Relaxed structures from a DFT study of these cases:
- an O vacancy with added 2 F near the interface of amorphous HfO2 on amorphous InGa3Zn2O8
- an O vacancy near the interface of amorphous HfO2 on amorphous InGa3Zn2O8

They can include metastable forms and reference structures, such as a clean host or a free molecule. Learned potentials proposed many of the starting structures, and made any amorphous part.

A periodic cell (F2Ga30Hf40In10O159Zn20, charge +1, net moment 1 μB), relaxed in r2SCAN:
261
Lattice="11 0 0 0 11 0 0 0 25.96" pbc="T T T"
O 6.33 8.361 0.009
Ga 0.885 4.839 0.216
O 0.634 1.317 0.362
Ga 1.833 9.339 0.561
O 4.529 5.735 0.729
O 4.296 10.986 0.661
O 0.617 7.983 0.779
O 10.286 5.822 0.947
O 3.48 8.461 0.912
Zn 4.77 1.888 1
In 9.726 2.448 1.098
O 7.689 9.955 1.347
O 1.851 5.5 1.699
O 7.193 5.879 1.717
Zn 7.281 0.856 1.75
Zn 7.095 7.971 1.811
In 9.777 9.833 1.854
O 1.02 10.352 1.924
Ga 1.397 1.301 2.118
Zn 5.73 4.577 2.094
Ga 4.517 9.784 2.104
O 3.154 2.027 2.172
O 6.221 2.623 2.15
Ga 0.518 6.771 2.276
O 9.071 7.784 2.334
O 0.58 3.041 2.366
O 9.327 0.876 2.481
O 8.877 3.726 2.55
Ga 8.902 5.606 2.547
In 3.476 6.773 2.471
Zn 2.653 3.84 2.703
O 5.242 8.09 2.857
O 5.774 0.069 3.009
O 1.709 7.871 3.154
O 4.256 4.908 3.375
O 3.34 10.184 3.466
Zn 7.554 2.873 3.649
O 10.596 5.795 3.562
Zn 4.058 1.025 3.712
Ga 1.501 9.685 3.716
Ga 0.177 4.069 3.886
O 1.17 0.783 4.043
O 10.289 9.667 3.999
O 8.176 6.053 4.301
In 10.083 0.819 4.513
In 9.058 7.958 4.492
Ga 6.753 10.677 4.502
O 1.911 4.265 4.556
Ga 5.464 7.904 4.709
O 7.109 8.907 4.682
O 3.48 6.913 4.851
O 8.023 1.003 4.959
O 10.213 2.983 5.017
O 6.61 3.56 5.126
Ga 3.478 5.059 5.159
O 3.706 2.01 5.261
Ga 7.21 5.197 5.571
O 1.598 9.352 5.561
O 5.898 6.457 5.712
O 5.891 0.263 6.016
In 1.9 1.327 5.99
Ga 2.754 8.07 6.063
Zn 5.068 2.922 6.215
O 4.568 8.727 6.32
O 9.695 7.944 6.464
O 10.823 0.382 6.558
Zn 10.993 9.355 6.64
Ga 7.477 1.154 6.8
Ga 10.392 3.428 6.79
O 4.087 4.569 6.835
Ga 4.722 10.414 7.116
O 10.472 5.199 7.204
O 3.005 0.038 7.327
O 1.053 2.767 7.252
O 7.89 5.207 7.312
Zn 5.61 7.242 7.401
O 6.314 2.34 7.622
O 9.088 2.336 7.619
Ga 9.066 6.643 7.606
O 1.989 7.503 7.633
O 8.31 10.799 7.833
Zn 0.89 5.932 8.128
Ga 9.967 0.623 8.249
O 7.351 7.688 8.235
O 0.321 9.857 8.625
In 7.661 3.619 8.749
O 5.725 10.445 8.654
Ga 4.176 4.704 8.782
Ga 2.141 10.4 8.83
O 4.501 6.709 8.882
Ga 7.406 9.46 8.866
Zn 1.737 2.702 8.966
O 3.745 2.897 9.089
Zn 5.447 1.587 9.226
O 10.129 6.914 9.193
O 2.289 5.517 9.444
Ga 2.801 7.452 9.354
O 3.391 9.242 9.544
O 5.978 4.674 9.557
O 1.864 0.87 9.825
Ga 10.659 8.704 9.961
O 9.986 1.03 10.099
In 6.32 6.683 10.141
O 8.899 9.375 10.135
O 7.165 2.048 10.185
O 8.821 4.158 10.505
O 1.29 7.836 10.513
O 6.387 8.876 10.497
Ga 4.817 9.961 10.621
Ga 9.51 5.872 10.668
O 4.713 0.787 10.797
O 1.194 3.214 10.769
Ga 8.357 0.902 10.991
Zn 0.623 0.433 11.222
In 3.263 2.181 11.172
O 8.132 6.891 11.211
Ga 1.839 4.985 11.262
O 3.565 4.277 11.428
O 10.972 5.364 11.63
Ga 7.916 8.797 11.692
Zn 7.317 3.438 11.752
O 0.054 9.592 11.795
O 5.163 6.709 11.865
In 10.4 3.096 12.033
O 7.688 10.676 12.213
Ga 1.106 8.033 12.397
O 4.492 9.493 12.364
O 2.242 0.787 12.534
O 8.513 2.007 12.527
Ga 4.791 5.075 12.477
O 2.024 6.344 12.749
O 0.076 1.234 13.017
O 6.101 3.942 13.086
Zn 5.617 8.124 13.125
F 3.905 2.549 13.366
O 1.187 3.695 13.412
O 10.573 7.454 13.442
O 7.532 8.311 13.426
Zn 10.551 10.239 13.525
Zn 3.256 10.284 13.495
O 9.511 4.27 13.609
Hf 0.173 5.487 13.791
O 2.125 8.687 13.859
Hf 7.581 0.655 14.059
Hf 2.012 2.034 14.21
O 4.189 5.403 14.255
Zn 8.925 7.525 14.505
Hf 3.041 7.046 14.645
O 9.03 10.587 14.746
O 4.844 7.988 14.911
O 3.259 0.424 15.046
F 5.892 1.934 14.969
Hf 5.096 3.863 15.092
O 0.51 10.479 15.178
O 6.228 10.54 15.247
O 8.623 2.054 15.274
O 1.55 5.794 15.285
Hf 8.71 4.119 15.53
O 6.914 4.933 15.538
O 9.937 5.775 15.538
O 3.152 3.123 15.641
O 0.802 1.913 15.835
Hf 10.11 0.843 16.079
O 7.975 7.774 16.181
Hf 6.179 8.684 16.272
Hf 4.73 0.465 16.393
O 2.571 7.784 16.567
Hf 1.103 9.275 16.581
O 10.716 7.841 16.863
O 10.961 3.916 17.003
Hf 0.467 5.932 16.989
O 5.285 3.942 17.121
Hf 1.902 2.971 17.269
O 4.708 9.732 17.349
O 5.442 7.196 17.54
O 10.29 10.272 17.512
O 8.405 4.258 17.558
O 6.087 1.188 17.715
Hf 6.733 5.534 17.745
O 3.543 1.736 17.884
O 9.555 1.708 17.862
Hf 8.959 8.417 17.901
O 2.213 10.146 17.902
O 2.104 4.884 17.973
O 7.333 9.633 17.984
Hf 3.62 8.084 18.396
O 1.073 1.685 18.679
O 8.126 6.769 18.729
Hf 5.302 2.802 18.844
Hf 9.985 3.576 18.814
O 10.692 5.721 18.891
O 1.643 7.643 19.082
Hf 10.249 0.41 19.266
Hf 6.622 0.062 19.395
Hf 2.752 0.458 19.405
O 6.049 4.741 19.42
O 3.788 6.41 19.6
O 10.042 8.369 19.629
O 7.018 2.118 19.867
Hf 1.739 5.672 19.889
O 4.732 0.945 20.03
O 3.629 9.435 19.975
O 0.736 3.903 20.241
O 8.79 4.451 20.155
O 0.889 10.663 20.214
O 8.524 10.783 20.156
O 4.177 3.413 20.438
Hf 9.403 6.392 20.448
O 9.916 2.056 20.459
Hf 0.812 8.701 20.657
O 6.273 9.821 21.033
Hf 4.708 5.313 21.142
O 2.39 1.595 21.163
O 0.347 6.707 21.317
Hf 7.652 3.284 21.385
O 8.099 7.655 21.372
Hf 0.599 2.366 21.521
O 2.643 5.573 21.709
Hf 4.447 9.046 21.849
Hf 8.185 9.6 21.89
O 6.589 4.888 21.978
O 5.32 7.173 21.976
O 10.316 9.464 22.01
Hf 4.228 2.019 22.05
O 2.339 8.395 22.061
O 9.06 5.546 22.397
O 6.239 2.141 22.536
O 4.228 10.955 22.521
O 4.228 3.981 22.907
Hf 7.234 6.637 22.948
O 8.713 2.786 23.021
O 0.481 3.508 23.13
Hf 1.673 6.732 23.089
O 0.452 0.947 23.228
O 7.268 8.668 23.538
O 8.725 10.747 23.55
Hf 10.735 10.171 23.828
Hf 9.642 4.397 23.942
O 3.186 1.706 24.037
O 0.375 8.195 23.965
O 4.302 8.906 24.014
Hf 7.114 2.173 24.448
O 3.142 6.352 24.393
O 0.341 5.779 24.511
O 5.827 5.954 24.472
Hf 3.935 10.841 24.559
O 6.08 0.278 24.682
Hf 1.278 2.191 24.663
O 8.564 6.451 24.674
Hf 4.16 4.474 24.805
O 1.914 10.271 24.947
O 8.043 3.884 25.15
Hf 7.521 9.957 25.186
O 5.428 2.984 25.408
Hf 10.23 7.346 25.401
Hf 4.665 7.454 25.375
O 10.696 3.487 25.539
O 2.347 3.826 25.482
O 9.646 9.393 25.557
Zn 7.226 5.481 25.826
O 8.21 1.229 25.908

A periodic cell (F2Ga30Hf40In10O159Zn20, charge +2), relaxed in r2SCAN:
261
Lattice="11 0 0 0 11 0 0 0 25.96" pbc="T T T"
O 6.331 8.356 0.018
Ga 0.881 4.835 0.217
O 0.622 1.318 0.37
Ga 1.829 9.338 0.562
O 4.531 5.734 0.737
O 4.301 10.987 0.666
O 0.576 8.013 0.81
O 3.475 8.457 0.91
Zn 4.762 1.892 0.994
O 10.284 5.826 0.959
In 9.722 2.441 1.1
O 7.674 9.949 1.352
Zn 7.266 0.847 1.749
O 1.853 5.501 1.697
O 7.197 5.873 1.712
Zn 7.097 7.959 1.799
In 9.79 9.821 1.844
O 1.037 10.36 1.931
Ga 1.398 1.305 2.119
Zn 5.723 4.578 2.084
Ga 4.521 9.78 2.1
O 3.157 2.032 2.18
O 6.218 2.62 2.162
Ga 0.531 6.769 2.282
O 9.034 7.789 2.336
O 0.581 3.044 2.377
O 9.318 0.86 2.476
Ga 8.908 5.6 2.544
In 3.485 6.772 2.469
O 8.873 3.719 2.556
Zn 2.654 3.847 2.706
O 5.252 8.09 2.853
O 5.788 0.073 3.014
O 1.722 7.869 3.157
O 4.263 4.906 3.385
O 3.357 10.179 3.475
O 10.598 5.799 3.567
Zn 4.058 1.025 3.707
Zn 7.555 2.862 3.659
Ga 1.513 9.684 3.714
Ga 0.186 4.074 3.898
O 1.175 0.781 4.047
O 10.294 9.655 3.99
O 8.176 6.046 4.298
In 10.089 0.811 4.506
In 9.054 7.955 4.494
Ga 6.759 10.675 4.513
O 1.923 4.268 4.567
Ga 5.465 7.901 4.708
O 7.108 8.905 4.699
O 3.487 6.922 4.857
O 8.033 1.005 4.958
O 10.227 2.976 5.023
O 6.63 3.539 5.159
Ga 3.487 5.071 5.169
O 3.711 1.975 5.281
Ga 7.215 5.195 5.571
O 1.609 9.367 5.563
O 5.889 6.442 5.704
O 5.913 0.27 6.034
In 1.893 1.299 6.002
Ga 2.763 8.082 6.066
Zn 5.064 2.918 6.21
O 4.58 8.731 6.33
O 9.707 7.94 6.459
O 10.818 0.38 6.56
Zn 10.999 9.353 6.635
Ga 7.506 1.169 6.801
Ga 10.408 3.416 6.795
O 4.087 4.554 6.847
Ga 4.727 10.422 7.111
O 10.479 5.188 7.207
O 3.01 0.03 7.348
O 1.063 2.746 7.275
O 7.892 5.217 7.311
Zn 5.62 7.234 7.393
O 6.309 2.344 7.633
O 9.085 2.332 7.617
Ga 9.08 6.642 7.604
O 2.001 7.512 7.636
O 8.316 10.806 7.845
Zn 0.897 5.935 8.123
O 7.357 7.692 8.219
Ga 9.986 0.61 8.271
O 0.33 9.86 8.62
In 7.678 3.637 8.742
O 5.717 10.476 8.672
Ga 4.177 4.697 8.797
Ga 2.146 10.387 8.848
O 4.514 6.709 8.881
Ga 7.434 9.455 8.857
Zn 1.742 2.668 8.99
O 3.787 2.854 9.1
Zn 5.469 1.602 9.216
O 10.136 6.909 9.19
O 2.305 5.492 9.422
Ga 2.816 7.442 9.352
O 5.983 4.669 9.561
O 3.401 9.239 9.584
O 1.885 0.857 9.844
Ga 10.68 8.71 9.963
O 10.011 1.034 10.118
In 6.323 6.682 10.139
O 8.921 9.366 10.121
O 7.171 2.029 10.16
O 8.808 4.152 10.499
O 1.3 7.813 10.492
O 6.416 8.874 10.475
Ga 4.865 9.971 10.572
Ga 9.517 5.859 10.659
O 4.786 0.814 10.796
O 1.228 3.198 10.787
Ga 8.376 0.898 10.997
In 3.307 2.208 11.204
O 8.136 6.882 11.2
Zn 0.702 0.474 11.314
Ga 1.843 4.978 11.258
O 3.598 4.313 11.389
O 10.97 5.339 11.617
Zn 7.312 3.472 11.749
Ga 7.95 8.788 11.679
O 0.083 9.598 11.78
O 5.143 6.767 11.859
In 10.403 3.059 12.074
O 7.737 10.653 12.213
Ga 1.114 8.028 12.373
O 4.653 9.633 12.378
O 2.368 0.788 12.5
O 8.441 2.023 12.519
Ga 4.783 5.124 12.482
O 2.017 6.324 12.736
O 0.039 1.238 13.057
O 6.089 3.982 13.066
Zn 5.644 8.158 13.124
F 3.907 2.61 13.381
O 1.192 3.692 13.416
O 10.591 7.46 13.431
O 7.556 8.282 13.409
Zn 3.298 10.302 13.473
Zn 10.543 10.269 13.509
O 9.507 4.261 13.603
O 2.231 8.691 13.734
Hf 0.173 5.483 13.777
Hf 7.575 0.651 14.064
Hf 1.992 2.001 14.182
O 4.183 5.424 14.258
Zn 8.951 7.522 14.531
Hf 3.041 7.062 14.64
O 9.018 10.569 14.751
O 4.85 8.009 14.889
O 3.26 0.426 15.032
F 5.89 1.942 14.956
Hf 5.067 3.858 15.083
O 0.512 10.416 15.181
O 6.218 10.545 15.246
O 8.616 2.042 15.266
O 1.534 5.823 15.279
Hf 8.7 4.108 15.526
O 6.902 4.918 15.53
O 9.914 5.782 15.512
O 3.131 3.114 15.634
O 0.802 1.877 15.83
Hf 10.104 0.827 16.067
O 7.959 7.782 16.181
Hf 6.166 8.693 16.282
Hf 4.718 0.474 16.396
O 2.563 7.824 16.544
Hf 1.063 9.271 16.64
O 10.681 7.823 16.874
O 10.933 3.906 16.972
Hf 0.436 5.917 16.975
O 5.264 3.941 17.112
Hf 1.886 2.963 17.253
O 4.695 9.743 17.35
O 5.421 7.198 17.527
O 10.274 10.268 17.524
O 8.392 4.26 17.553
O 6.077 1.193 17.715
Hf 6.715 5.533 17.731
O 9.547 1.704 17.849
O 3.529 1.739 17.884
Hf 8.935 8.413 17.913
O 2.21 10.158 17.922
O 2.076 4.879 17.96
O 7.312 9.634 17.99
Hf 3.606 8.096 18.392
O 1.057 1.695 18.686
O 8.105 6.765 18.731
Hf 5.288 2.808 18.841
Hf 9.971 3.575 18.805
O 10.678 5.714 18.885
O 1.626 7.654 19.068
Hf 10.234 0.42 19.268
Hf 6.608 0.066 19.398
Hf 2.738 0.468 19.413
O 6.029 4.747 19.408
O 3.769 6.414 19.59
O 10.027 8.364 19.635
O 7.003 2.12 19.87
Hf 1.724 5.675 19.879
O 4.719 0.949 20.034
O 3.624 9.435 19.979
O 8.774 4.449 20.146
O 0.721 3.909 20.247
O 0.872 10.668 20.22
O 8.512 10.783 20.158
O 4.164 3.414 20.436
Hf 9.392 6.387 20.445
O 9.896 2.064 20.458
Hf 0.798 8.704 20.657
O 6.263 9.822 21.038
Hf 4.696 5.316 21.13
O 2.376 1.6 21.174
O 0.338 6.707 21.314
Hf 7.649 3.282 21.384
O 8.089 7.651 21.374
Hf 0.585 2.372 21.52
O 2.633 5.575 21.701
Hf 4.439 9.046 21.846
Hf 8.175 9.597 21.885
Hf 4.218 2.02 22.047
O 6.578 4.886 21.97
O 5.31 7.171 21.976
O 10.306 9.457 22.017
O 2.327 8.395 22.062
O 9.048 5.534 22.395
O 6.229 2.144 22.542
O 4.216 10.955 22.524
O 4.217 3.981 22.905
Hf 7.222 6.629 22.941
O 8.704 2.78 23.027
O 0.472 3.507 23.137
Hf 1.666 6.731 23.082
O 0.439 0.947 23.234
O 7.255 8.664 23.539
O 8.712 10.748 23.55
Hf 10.726 10.17 23.828
Hf 9.636 4.392 23.943
O 3.181 1.709 24.044
O 0.375 8.195 23.978
O 4.298 8.905 24.018
Hf 7.103 2.168 24.443
O 3.135 6.349 24.397
O 0.336 5.779 24.518
O 5.819 5.95 24.474
Hf 3.927 10.842 24.558
O 6.073 0.277 24.68
Hf 1.27 2.187 24.665
O 8.559 6.447 24.674
Hf 4.149 4.468 24.799
O 1.908 10.275 24.952
O 8.042 3.871 25.161
Hf 7.513 9.953 25.171
O 5.424 2.986 25.413
Hf 10.222 7.342 25.401
Hf 4.655 7.448 25.368
O 10.688 3.487 25.546
O 2.341 3.822 25.488
O 9.629 9.394 25.559
Zn 7.221 5.471 25.819
O 8.187 1.216 25.927

A periodic cell (F2Ga30Hf40In10O159Zn20, charge +2), relaxed in r2SCAN:
261
Lattice="11 0 0 0 11 0 0 0 25.96" pbc="T T T"
O 6.331 8.37 0.009
Ga 0.883 4.846 0.229
O 0.623 1.318 0.355
Ga 1.831 9.346 0.559
O 4.524 5.74 0.727
O 4.287 10.992 0.66
O 0.625 7.98 0.777
O 10.282 5.827 0.949
O 3.476 8.467 0.913
Zn 4.763 1.893 1.004
In 9.713 2.459 1.095
O 7.684 9.958 1.354
O 1.845 5.509 1.711
O 7.186 5.887 1.722
Zn 7.274 0.86 1.758
Zn 7.091 7.977 1.812
In 9.772 9.838 1.853
O 1.012 10.357 1.918
Ga 1.386 1.309 2.11
Zn 5.725 4.582 2.091
Ga 4.51 9.789 2.104
O 3.144 2.031 2.17
O 6.211 2.627 2.156
Ga 0.508 6.78 2.283
O 9.069 7.786 2.336
O 0.573 3.051 2.356
O 9.319 0.881 2.473
In 3.467 6.782 2.466
O 8.865 3.73 2.552
Ga 8.893 5.61 2.551
Zn 2.647 3.843 2.703
O 5.24 8.095 2.849
O 5.763 0.071 3.005
O 1.693 7.88 3.168
O 4.252 4.909 3.371
O 3.33 10.188 3.464
O 10.584 5.8 3.565
Zn 4.048 1.029 3.708
Zn 7.541 2.876 3.653
Ga 1.488 9.698 3.709
Ga 0.168 4.075 3.877
O 1.152 0.792 4.034
O 10.283 9.67 3.998
O 8.166 6.053 4.311
In 10.062 0.82 4.497
In 9.05 7.961 4.49
Ga 6.733 10.672 4.5
O 1.899 4.277 4.559
Ga 5.46 7.897 4.699
O 7.099 8.906 4.692
O 3.49 6.927 4.829
O 7.999 1.005 4.946
O 10.198 2.98 4.998
Ga 3.472 5.07 5.144
O 6.616 3.541 5.157
O 3.685 2.022 5.251
Ga 7.2 5.192 5.577
O 1.604 9.393 5.562
O 5.883 6.449 5.709
O 5.856 0.277 6.004
In 1.883 1.333 5.973
Ga 2.755 8.092 6.022
Zn 5.044 2.924 6.215
O 4.561 8.741 6.319
O 10.798 0.369 6.54
O 9.691 7.948 6.463
Zn 10.995 9.349 6.633
Ga 7.425 1.18 6.772
Ga 10.351 3.434 6.765
O 4.063 4.572 6.824
Ga 4.704 10.428 7.121
O 0.999 2.747 7.248
O 10.458 5.202 7.175
O 2.995 0.081 7.349
O 7.878 5.204 7.323
Zn 5.608 7.261 7.385
O 6.27 2.337 7.649
O 9.033 2.35 7.584
Ga 9.055 6.638 7.588
O 1.988 7.488 7.58
O 8.257 10.804 7.794
Zn 0.925 5.899 8.031
Ga 9.898 0.645 8.168
O 7.342 7.692 8.23
O 0.329 9.833 8.631
O 5.701 10.453 8.67
In 7.62 3.617 8.764
Ga 4.157 4.706 8.755
Ga 2.135 10.421 8.836
Zn 1.702 2.684 8.947
O 4.5 6.725 8.864
Ga 7.386 9.466 8.851
O 3.699 2.903 9.083
O 10.109 6.897 9.179
Zn 5.405 1.601 9.257
Ga 2.808 7.463 9.286
O 2.296 5.507 9.386
O 5.943 4.683 9.544
O 3.377 9.25 9.537
O 1.8 0.86 9.88
Ga 10.633 8.639 9.914
O 9.906 1.038 10.005
In 6.305 6.687 10.127
O 8.885 9.384 10.117
O 7.116 2.074 10.249
O 8.829 4.146 10.499
O 1.309 7.797 10.453
O 6.376 8.873 10.497
Ga 9.491 5.86 10.649
Ga 4.806 9.967 10.612
O 4.613 0.787 10.797
O 1.181 3.26 10.753
Zn 0.381 0.229 11.015
Ga 8.321 0.897 10.968
In 3.194 2.208 11.148
Ga 1.841 5.036 11.2
O 8.124 6.888 11.206
O 3.541 4.291 11.439
O 10.97 5.422 11.627
Ga 7.913 8.794 11.675
Zn 7.421 3.435 11.821
O 10.997 9.492 11.785
O 5.177 6.7 11.874
In 10.468 3.105 12.032
O 7.638 10.687 12.204
Ga 1.193 8.003 12.306
O 4.513 9.518 12.366
O 8.714 1.944 12.497
Ga 4.806 5.056 12.466
O 2.019 0.873 12.613
O 2.022 6.317 12.735
O 0.545 1.088 12.854
O 6.126 3.93 13.085
Zn 5.63 8.129 13.114
F 3.91 2.494 13.292
O 7.565 8.306 13.427
O 1.126 3.682 13.46
O 10.597 7.553 13.522
O 9.499 4.291 13.588
Zn 3.333 10.237 13.591
Zn 10.544 9.616 13.723
Hf 0.167 5.519 13.772
O 2.175 8.661 13.766
Hf 7.631 0.597 14.065
Hf 2.105 2.119 14.304
O 4.219 5.405 14.257
Zn 8.811 7.344 14.54
Hf 3.055 7.045 14.646
O 9.09 10.538 14.727
O 4.846 8.015 14.904
O 3.307 0.459 15.028
F 5.918 1.948 14.972
Hf 5.191 3.9 15.102
O 8.688 2.013 15.249
O 0.543 10.378 15.213
O 1.54 5.811 15.269
O 6.268 10.546 15.259
O 6.988 4.925 15.517
O 9.921 5.793 15.507
Hf 8.777 4.075 15.559
O 3.203 3.169 15.662
O 0.854 1.867 15.865
Hf 10.157 0.791 16.079
O 7.931 7.71 16.236
Hf 6.172 8.687 16.296
Hf 4.768 0.491 16.412
O 2.574 7.799 16.559
Hf 1.089 9.248 16.698
O 10.682 7.814 16.888
O 10.946 3.914 16.959
Hf 0.46 5.923 16.985
O 5.345 3.96 17.123
Hf 1.917 2.978 17.311
O 4.718 9.753 17.349
O 5.429 7.2 17.548
O 10.294 10.258 17.545
O 8.417 4.26 17.568
O 6.115 1.206 17.723
O 9.593 1.702 17.848
Hf 6.76 5.558 17.756
O 3.567 1.758 17.887
Hf 8.949 8.409 17.934
O 2.248 10.184 17.922
O 2.092 4.896 17.97
O 7.334 9.638 17.991
Hf 3.628 8.096 18.416
O 1.093 1.719 18.699
Hf 9.998 3.58 18.826
O 8.121 6.77 18.773
Hf 5.333 2.827 18.86
O 10.69 5.717 18.885
O 1.636 7.681 19.066
Hf 10.252 0.424 19.288
Hf 6.635 0.075 19.413
Hf 2.78 0.475 19.428
O 6.055 4.772 19.423
O 3.773 6.422 19.605
O 10.041 8.37 19.645
O 7.036 2.135 19.879
Hf 1.735 5.697 19.899
O 4.753 0.961 20.034
O 3.657 9.448 19.981
O 0.746 3.92 20.242
O 8.798 4.449 20.155
O 0.904 10.675 20.209
O 8.534 10.793 20.165
O 4.194 3.424 20.442
O 9.931 2.071 20.463
Hf 9.409 6.39 20.469
Hf 0.807 8.72 20.683
O 6.286 9.834 21.045
O 2.403 1.613 21.173
Hf 4.707 5.325 21.157
O 0.354 6.714 21.314
Hf 7.664 3.301 21.41
O 8.118 7.662 21.393
Hf 0.613 2.384 21.535
O 2.64 5.581 21.712
Hf 4.457 9.057 21.863
Hf 8.192 9.608 21.909
O 6.589 4.898 21.985
O 5.325 7.183 21.978
O 10.327 9.487 22.016
Hf 4.238 2.037 22.069
O 2.344 8.402 22.059
O 9.057 5.533 22.396
O 6.248 2.153 22.543
O 4.232 10.969 22.524
O 4.232 3.997 22.913
O 8.72 2.792 23.04
Hf 7.235 6.644 22.959
O 0.489 3.526 23.136
Hf 1.676 6.739 23.102
O 0.458 0.962 23.227
O 7.269 8.677 23.545
O 8.733 10.754 23.561
Hf 10.747 10.186 23.845
O 3.191 1.72 24.042
Hf 9.643 4.407 23.962
O 0.372 8.203 23.963
O 4.3 8.915 24.017
O 3.146 6.362 24.394
Hf 7.113 2.179 24.461
O 0.343 5.788 24.517
O 5.83 5.963 24.477
Hf 3.934 10.851 24.564
O 6.077 0.286 24.685
Hf 1.28 2.204 24.67
O 8.57 6.446 24.672
Hf 4.16 4.483 24.819
O 1.907 10.277 24.943
O 8.05 3.884 25.174
Hf 7.522 9.97 25.196
O 5.427 2.993 25.415
Hf 10.231 7.355 25.406
Hf 4.667 7.463 25.381
O 10.7 3.493 25.544
O 2.347 3.836 25.492
O 9.65 9.4 25.566
Zn 7.227 5.486 25.833
O 8.204 1.225 25.912
